Relaxed structures from a DFT study of a vacancy of O next to interstitial H in ZrO2 (P21/c); at a 4-fold site of O

They can include metastable forms, forms that only their symmetry keeps from distorting, and reference structures, such as a clean host or a free molecule. Many lattices were held, and may come from another functional. Learned potentials proposed many of the starting structures, and made any amorphous part.

A supercell with the defect (1 H, 47 O and 24 Zr atoms, charge -1), relaxed in r2SCAN:
72
Lattice="-6.0151 5.2249 5.2704 -6.0151 -5.2249 5.2704 3.43 0 10.5114" pbc="T T T"
O -3.49 0.86 3.448
Zr -1.764 -0.223 3.745
Zr -4.645 -2.849 4.149
Zr -4.68 2.384 4.145
O -2.927 -1.707 4.51
O -1.085 1.26 5.149
O -5.645 3.864 5.339
O -5.792 -1.325 5.394
O -0.593 -1.275 5.391
O -3.929 -3.494 6.071
O -3.904 1.701 6.064
Zr -2.21 -2.385 6.375
Zr -2.208 2.835 6.358
Zr -5.129 0.216 6.787
Zr 0.065 0.209 6.807
O -3.399 -0.89 7.104
O -6.69 -3.842 7.793
O -1.53 1.339 7.776
O -6.679 1.367 7.77
O -6.203 -1.329 8.026
O -1.053 -1.344 8.018
O -6.226 3.901 8.005
O -4.36 -4.326 8.685
O -9.472 0.886 8.687
O -4.36 0.885 8.703
O 0.801 0.879 8.737
Zr -7.763 -0.215 9.002
Zr -2.633 -0.22 8.999
Zr 2.581 -0.17 9.058
Zr -5.541 -2.839 9.423
Zr -5.552 2.401 9.417
O -8.927 -1.763 9.684
O -3.817 -1.726 9.728
O -3.821 3.495 9.709
O -7.118 1.27 10.408
O -1.991 1.264 10.399
O -1.484 -1.273 10.64
O -6.63 -1.265 10.654
H 2.38 0.454 10.937
O -4.779 -3.494 11.346
O -4.792 1.737 11.342
O 0.289 1.78 11.373
Zr -3.059 -2.39 11.632
Zr -3.062 2.851 11.636
Zr -11.198 0.229 11.979
Zr -5.976 0.22 12.055
Zr -0.839 0.211 12.065
O -9.408 -0.884 12.33
O -4.257 -0.884 12.344
O 0.811 -0.953 12.407
O -4.23 4.355 12.352
O -7.544 1.341 13.047
O -2.416 1.343 13.04
O -2.398 -3.869 13.076
O -1.875 3.881 13.246
O -7.078 -1.35 13.275
O -1.942 -1.333 13.269
O -5.231 0.842 13.982
Zr -8.673 -0.211 14.236
Zr -3.494 -0.243 14.27
Zr -6.433 -2.837 14.686
Zr -6.387 2.385 14.698
O -4.661 -1.796 14.962
O -4.646 3.446 14.958
O -2.812 1.226 15.66
O -7.989 1.269 15.686
O -7.504 -1.26 15.893
O -5.639 1.728 16.592
Zr -3.961 -2.406 16.902
Zr -3.918 2.901 16.856
Zr -6.842 0.22 17.312
O -5.079 -0.852 17.569

A supercell with the defect (1 H, 47 O and 24 Zr atoms, charge -1), relaxed in HSE06:
72
Lattice="-6.0151 5.2249 5.2704 -6.0151 -5.2249 5.2704 3.43 0 10.5114" pbc="T T T"
O -3.47 0.886 3.419
Zr -1.771 -0.224 3.746
Zr -4.675 2.385 4.146
Zr -4.645 -2.853 4.152
O -2.949 -1.678 4.535
O -1.07 1.263 5.136
O -5.639 3.842 5.341
O -5.807 -1.326 5.406
O -0.61 -1.277 5.397
O -3.924 -3.512 6.049
O -3.882 1.676 6.039
Zr -2.218 -2.382 6.375
Zr -2.209 2.838 6.356
Zr -5.12 0.224 6.789
Zr 0.073 0.213 6.808
O -3.413 -0.912 7.131
O -6.679 -3.833 7.776
O -1.512 1.338 7.768
O -6.663 1.372 7.761
O -6.217 -1.318 8.037
O -1.065 -1.343 8.027
O -6.24 3.908 8.011
O -4.35 -4.307 8.663
O -9.463 0.909 8.67
O -4.343 0.909 8.68
O 0.822 0.903 8.716
Zr -7.769 -0.213 9.006
Zr -2.633 -0.221 8.999
Zr 2.579 -0.177 9.063
Zr -5.535 -2.84 9.419
Zr -5.548 2.4 9.416
O -8.935 -1.742 9.705
O -3.83 -1.704 9.749
O -3.836 3.516 9.729
O -7.108 1.274 10.399
O -1.972 1.268 10.39
O -1.496 -1.273 10.648
O -6.642 -1.263 10.663
H 2.368 0.335 10.976
O -4.766 -3.512 11.323
O -4.779 1.717 11.315
O 0.318 1.754 11.344
Zr -3.063 -2.386 11.631
Zr -3.066 2.856 11.632
Zr -11.203 0.224 11.975
Zr -5.972 0.223 12.055
Zr -0.831 0.215 12.066
O -9.419 -0.905 12.35
O 0.791 -0.982 12.435
O -4.271 -0.904 12.364
O -4.245 4.334 12.371
O -7.535 1.34 13.038
O -2.398 1.344 13.028
O -2.387 -3.869 13.069
O -7.089 -1.347 13.284
O -1.953 -1.33 13.278
O -1.89 3.885 13.252
O -5.215 0.869 13.953
Zr -8.68 -0.213 14.23
Zr -3.496 -0.241 14.266
Zr -6.422 -2.837 14.688
Zr -6.386 2.379 14.7
O -4.683 -1.755 14.991
O -4.659 3.459 14.974
O -2.795 1.223 15.649
O -7.979 1.271 15.679
O -7.517 -1.262 15.903
O -5.628 1.708 16.569
Zr -3.967 -2.383 16.909
Zr -3.924 2.916 16.85
Zr -6.843 0.226 17.314
O -5.101 -0.868 17.6

A supercell with the defect (1 H, 47 O and 24 Zr atoms, charge -1), relaxed in PBEsol:
72
Lattice="-6.0151 5.2249 5.2704 -6.0151 -5.2249 5.2704 3.43 0 10.5114" pbc="T T T"
O -3.488 0.862 3.447
Zr -1.757 -0.224 3.744
Zr -4.636 -2.853 4.148
Zr -4.686 2.377 4.148
O -2.927 -1.71 4.502
O -1.083 1.259 5.153
O -5.652 3.875 5.329
O -5.792 -1.323 5.391
O -0.596 -1.277 5.391
O -3.926 -3.498 6.065
O -3.907 1.702 6.063
Zr -2.212 -2.38 6.374
Zr -2.21 2.84 6.357
Zr -5.136 0.223 6.787
Zr 0.06 0.215 6.806
O -3.405 -0.892 7.104
O -6.689 -3.845 7.802
O -1.529 1.338 7.776
O -6.679 1.367 7.772
O -6.204 -1.334 8.026
O -1.058 -1.347 8.019
O -6.223 3.898 8.008
O -4.354 -4.322 8.678
O -9.469 0.884 8.686
O -4.357 0.886 8.698
O 0.805 0.881 8.728
Zr -7.759 -0.228 9.004
Zr -2.633 -0.228 8.997
Zr 2.577 -0.19 9.04
Zr -5.541 -2.846 9.426
Zr -5.558 2.391 9.417
O -8.933 -1.762 9.691
O -3.821 -1.724 9.734
O -3.827 3.496 9.715
O -7.117 1.266 10.409
O -1.991 1.262 10.397
O -1.487 -1.273 10.641
O -6.633 -1.266 10.656
H 2.421 0.547 10.917
O -4.771 -3.502 11.341
O -4.787 1.73 11.335
O 0.292 1.773 11.365
Zr -3.055 -2.385 11.633
Zr -3.058 2.853 11.631
Zr -11.201 0.232 11.986
Zr -5.978 0.226 12.057
Zr -0.841 0.217 12.068
O -9.414 -0.889 12.336
O -4.262 -0.891 12.351
O 0.82 -0.934 12.4
O -4.237 4.346 12.358
O -7.542 1.341 13.047
O -2.416 1.342 13.041
O -2.394 -3.871 13.081
O -1.88 3.877 13.243
O -7.081 -1.353 13.276
O -1.94 -1.337 13.269
O -5.225 0.846 13.979
Zr -8.671 -0.22 14.236
Zr -3.491 -0.252 14.27
Zr -6.436 -2.846 14.685
Zr -6.392 2.377 14.701
O -4.666 -1.797 14.967
O -4.656 3.454 14.963
O -2.812 1.226 15.66
O -7.986 1.266 15.687
O -7.506 -1.261 15.892
O -5.636 1.73 16.592
Zr -3.957 -2.409 16.898
Zr -3.916 2.913 16.854
Zr -6.84 0.224 17.313
O -5.082 -0.858 17.575

A supercell with the defect (1 H, 47 O and 24 Zr atoms, charge -1), relaxed in RPBE:
72
Lattice="-6.0151 5.2249 5.2704 -6.0151 -5.2249 5.2704 3.43 0 10.5114" pbc="T T T"
O -3.514 0.829 3.485
Zr -1.759 -0.226 3.745
Zr -4.683 2.384 4.146
Zr -4.65 -2.851 4.156
O -2.903 -1.747 4.473
O -1.1 1.258 5.159
O -5.644 3.893 5.329
O -5.772 -1.317 5.381
O -0.58 -1.269 5.384
O -3.947 -3.466 6.102
O -3.928 1.737 6.098
Zr -2.205 -2.383 6.373
Zr -2.207 2.842 6.358
Zr -5.133 0.216 6.787
Zr 0.058 0.214 6.809
O -3.378 -0.857 7.069
O -6.704 -3.848 7.804
O -1.548 1.345 7.784
O -6.693 1.368 7.775
O -6.186 -1.343 8.014
O -1.041 -1.35 8.011
O -6.21 3.894 7.999
O -4.377 -4.355 8.718
O -9.491 0.852 8.717
O -4.382 0.851 8.736
O 0.77 0.841 8.768
Zr -7.757 -0.223 8.994
Zr -2.63 -0.223 8.999
Zr 2.58 -0.163 9.056
Zr -5.544 -2.841 9.427
Zr -5.556 2.398 9.417
O -8.912 -1.789 9.656
O -3.797 -1.759 9.699
O -3.803 3.464 9.681
O -7.131 1.264 10.414
O -2.007 1.259 10.407
O -6.617 -1.26 10.645
O -1.47 -1.27 10.633
H 2.393 0.547 10.919
O -4.8 -3.46 11.382
O -4.813 1.771 11.376
O 0.27 1.804 11.4
Zr -3.055 -2.389 11.634
Zr -3.061 2.855 11.637
Zr -11.205 0.238 11.981
Zr -5.979 0.223 12.055
Zr -0.845 0.213 12.067
O -9.393 -0.853 12.304
O -4.234 -0.848 12.311
O -4.211 4.39 12.323
O 0.834 -0.914 12.375
O -2.433 1.347 13.049
O -2.414 -3.866 13.093
O -7.555 1.346 13.055
O -1.866 3.878 13.241
O -7.063 -1.354 13.267
O -1.927 -1.34 13.261
O -5.252 0.805 14.02
Zr -8.669 -0.214 14.236
Zr -3.49 -0.245 14.269
Zr -6.438 -2.841 14.687
Zr -6.39 2.383 14.701
O -4.625 -1.851 14.92
O -4.629 3.425 14.931
O -2.825 1.229 15.667
O -8.001 1.264 15.697
O -7.489 -1.258 15.885
O -5.655 1.758 16.623
Zr -3.947 -2.429 16.883
Zr -3.914 2.903 16.854
Zr -6.836 0.216 17.314
O -5.055 -0.831 17.528
